Relaxed surfaces of CdBi2 (Pnnm)

Miller indices refer to the conventional cell with roughly a = 7.0 Å, b = 7.9 Å, c = 3.4 Å. A slab's termination, or an adsorbate's site, needn't be the most stable one. Unless it was free, the lattice is the bulk crystal's, which may come from another functional.

A (010) slab (12 Bi and 6 Cd atoms), relaxed in r2SCAN+rVV10:
18
Lattice="3.3778 0 0 0 7.1928 0 0 0 35.3315" pbc="T T F"
Bi 0 1.278 6.89
Cd 1.689 3.441 8.353
Bi 0 6.143 8.922
Bi 1.689 2.52 11.144
Cd 0 7.13 11.771
Bi 1.689 4.821 13.12
Bi 0 1.075 14.664
Cd 1.689 3.506 15.806
Bi 0 6.05 16.765
Bi 1.689 2.454 18.567
Cd 0 7.103 19.525
Bi 1.689 4.671 20.668
Bi 0 1.225 22.211
Cd 1.689 3.533 23.561
Bi 0 6.116 24.188
Bi 1.689 2.547 26.409
Cd 0 7.038 26.979
Bi 1.689 4.874 28.441

A (110) slab (24 Bi and 12 Cd atoms), relaxed in r2SCAN+rVV10 with the first 16 atoms held:
36
Lattice="6.7557 0 0 0 10.4135 0 0 0 30.0638" pbc="T T F"
Cd 0 4.968 12.431
Cd 3.378 4.968 12.431
Cd 1.689 10.175 12.431
Cd 5.067 10.175 12.431
Bi 1.689 7.42 13.517
Bi 5.067 7.42 13.517
Bi 0 0.733 14.93
Bi 3.378 0.733 14.93
Bi 0 3.758 15.134
Bi 3.378 3.758 15.134
Bi 1.689 7.485 16.547
Bi 5.067 7.485 16.547
Cd 1.689 4.73 17.633
Cd 5.067 4.73 17.633
Cd 0 9.936 17.633
Cd 3.378 9.936 17.633
Cd 1.189 4.331 8.206
Cd 5.647 0.512 8.325
Bi 2.001 1.561 8.276
Bi 4.67 3.191 8.303
Bi 3.219 6.187 9.744
Bi 6.285 6.13 9.776
Bi 3.406 9.256 9.867
Bi 0.22 9.039 10.035
Bi 1.523 2.407 11.178
Bi 5.15 2.547 11.27
Bi 1.772 1.944 18.794
Bi 4.9 2.084 18.886
Bi 3.598 5.865 20.029
Bi 0.028 5.649 20.197
Bi 6.597 8.717 20.319
Bi 2.908 8.775 20.288
Cd 2.269 3.979 21.739
Bi 1.292 1.3 21.761
Bi 5.378 2.93 21.788
Cd 4.566 0.16 21.858

A (110) slab (12 Bi and 6 Cd atoms), relaxed in r2SCAN+rVV10 with the first 8 atoms held:
18
Lattice="3.3778 0 0 0 10.4135 0 0 0 30.0638" pbc="T T F"
Cd 1.689 4.73 12.431
Cd 0 9.936 12.431
Bi 1.689 1.974 13.517
Bi 0 5.702 14.93
Bi 0 8.726 15.134
Bi 1.689 2.04 16.547
Cd 0 4.491 17.633
Cd 1.689 9.698 17.633
Bi 1.689 6.949 8.27
Cd 1.689 9.799 8.346
Bi 0 4.279 9.822
Bi 0 1.236 9.979
Bi 1.689 7.518 11.267
Bi 1.689 6.929 18.81
Bi 0 0.551 19.944
Bi 0 3.568 20.412
Cd 0 8.767 21.749
Bi 1.689 6.282 21.801

A (120) slab (40 Bi and 20 Cd atoms), relaxed in r2SCAN+rVV10 with the first 34 atoms held:
60
Lattice="3.3778 0 0 0 32.4746 0 0 0 31.1387" pbc="T T F"
Bi 0 12.464 11.846
Bi 0 28.701 11.846
Bi 1.689 0.21 11.991
Bi 1.689 16.448 11.991
Cd 0 2.88 12.234
Cd 0 19.118 12.234
Bi 1.689 5.55 12.477
Bi 1.689 21.788 12.477
Bi 0 9.534 12.621
Bi 0 25.771 12.621
Cd 1.689 14.185 13.901
Cd 1.689 30.423 13.901
Bi 0 2.599 15.182
Bi 0 18.837 15.182
Bi 1.689 6.583 15.326
Bi 1.689 22.82 15.326
Cd 0 9.253 15.569
Cd 0 25.49 15.569
Bi 1.689 11.923 15.812
Bi 1.689 28.16 15.812
Bi 0 15.906 15.957
Bi 0 32.144 15.957
Cd 1.689 4.32 17.237
Cd 1.689 20.558 17.237
Bi 0 8.972 18.517
Bi 0 25.209 18.517
Bi 1.689 12.955 18.662
Bi 1.689 29.193 18.662
Cd 0 15.625 18.905
Cd 0 31.863 18.905
Bi 1.689 2.058 19.148
Bi 1.689 18.295 19.148
Bi 0 6.042 19.293
Bi 0 22.279 19.293
Bi 1.689 10.779 7.838
Bi 1.689 25.501 7.923
Bi 0 6.882 8.33
Cd 1.689 1.564 8.598
Bi 0 21.995 8.563
Cd 0 13.026 8.96
Bi 1.689 15.679 9.045
Cd 0 27.56 9.22
Bi 0 19.107 9.299
Bi 1.689 31.257 9.269
Bi 0 3.963 9.392
Cd 1.689 8.852 10.096
Cd 1.689 24.108 10.498
Cd 1.689 26.872 20.641
Cd 1.689 9.653 21.043
Bi 0 14.542 21.747
Bi 0 31.874 21.84
Bi 1.689 19.724 21.869
Cd 0 23.42 21.919
Bi 1.689 2.827 22.094
Cd 0 5.48 22.178
Cd 1.689 16.942 22.541
Bi 0 28.986 22.576
Bi 0 11.624 22.809
Bi 1.689 25.48 23.215
Bi 1.689 7.726 23.301
